Relaxed point defects in Sr5Ga6O14 (P21/c)

Each is one defect in a periodic cell, named by the atoms that it adds and removes. Nearby atoms may have rearranged, and its site needn't be the most stable one. Unless it was free, the lattice is the bulk crystal's, which may come from another functional.

Ru in place of one Sr atom (Ga24O56RuSr19, charge -2), loosely relaxed in HSE06:
100
Lattice="8.1558 -8.1909 -0.0025 -8.1558 -8.1909 0.0025 -7.7157 0 -10.8826" pbc="T T T"
Sr -7.656 -8.2 -10.863
Sr -11.073 -6.136 -10.879
Sr -2.901 -6.127 -10.858
Sr -9.005 -11.574 -10.494
Sr -9.013 -3.398 -10.495
O -8.67 -14.098 -9.864
O -8.61 -5.932 -9.824
O -13.975 -8.984 -9.69
O -3.015 -11.814 -9.576
O -11.104 -11.838 -9.501
O -5.04 -14.21 -9.42
O -11.301 -8.215 -9.384
O -3.099 -8.23 -9.354
O -5.09 -6.042 -9.316
O -0.525 -9.657 -9.214
O -5.901 -8.917 -9.215
O -6.602 -11.713 -9.05
O -8.631 -9.645 -9.12
O -6.508 -3.419 -9.075
Ga -13.038 -7.757 -8.663
Ga -4.692 -7.701 -8.524
Ga -6.957 -1.666 -8.387
Ga -7.001 -10.074 -8.238
Ga -10.079 -8.883 -8.228
Ga -1.852 -8.92 -8.175
Ga -5.656 -13.034 -8.133
Ga -0.483 -6.01 -8.06
Ga -5.683 -4.744 -8.081
Ga -8.71 -6.003 -8.017
Ga -2.887 -11.82 -7.776
Ga -2.818 -3.638 -7.695
O -6.967 -13.945 -7.211
O -9.217 -7.596 -7.193
O -1.027 -7.587 -7.18
O -7.087 -5.55 -7.17
O -9.828 -4.836 -7.116
O -1.487 -4.77 -7.071
O -2.47 -10.187 -6.994
O -10.682 -10.125 -6.985
Ru 1.281 -7.858 -6.957
O -4.47 -12.338 -6.929
O -4.404 -4.208 -6.892
O -4.72 -15.969 -6.822
O -4.572 -7.72 -6.731
O 1.041 -10.069 -6.501
O -7.023 -9.952 -6.444
Sr -6.688 -7.386 -5.7
Sr -3.269 -14.468 -5.473
Sr 0.079 -12.163 -5.52
Sr -4.837 -1.744 -5.461
Sr -4.494 -10.125 -5.437
Sr -3.1 -6.193 -5.422
Sr 0.444 -4.46 -5.292
Sr -9.242 -9.122 -5.195
Sr -0.635 -8.659 -4.97
O -8.831 -6.367 -4.43
O -0.84 -6.252 -4.253
O -3.02 -8.621 -4.136
O -3.165 -0.444 -4.147
O -3.309 -4.021 -3.95
O -3.21 -12.188 -3.948
O -5.228 -6.271 -3.906
O 1.963 -11.669 -3.813
O -6.012 -11.55 -3.777
O 3.001 -6.151 -3.822
O -0.63 -10.712 -3.655
O -0.629 -2.763 -3.723
O 1.551 -8.875 -3.588
O -6.729 -8.812 -3.634
Ga -4.888 -4.582 -3.155
Ga -4.77 -12.711 -3.066
Ga -7.184 -10.45 -2.865
Ga -1.99 -11.537 -2.756
Ga 1.013 -10.455 -2.79
Ga -2.082 -3.396 -2.758
Ga -5.852 -7.495 -2.662
Ga 2.291 -7.439 -2.746
Ga -0.729 -14.474 -2.637
Ga -0.795 -6.27 -2.469
Ga 5.088 -8.621 -2.354
Ga -2.983 -8.667 -2.346
O -1.15 -12.868 -1.77
O -7.254 -6.704 -1.76
O 0.905 -6.656 -1.752
O -1.829 -15.628 -1.676
O -1.367 -4.712 -1.656
O -2.652 -2.085 -1.557
O -2.619 -10.316 -1.514
O -4.58 -8.133 -1.526
O 3.518 -8.078 -1.487
O -1.767 -7.54 -1.545
O -4.752 -4.576 -1.352
O 3.474 -4.5 -1.266
O 0.858 -2.397 -1.075
O 0.962 -10.506 -0.978
Sr 1.318 -13.032 -0.333
Sr 1.356 -4.813 -0.281
Sr -4.735 -10.312 -0.062
Sr -0.051 -0.036 -0.075
Sr 3.375 -10.227 -0.012
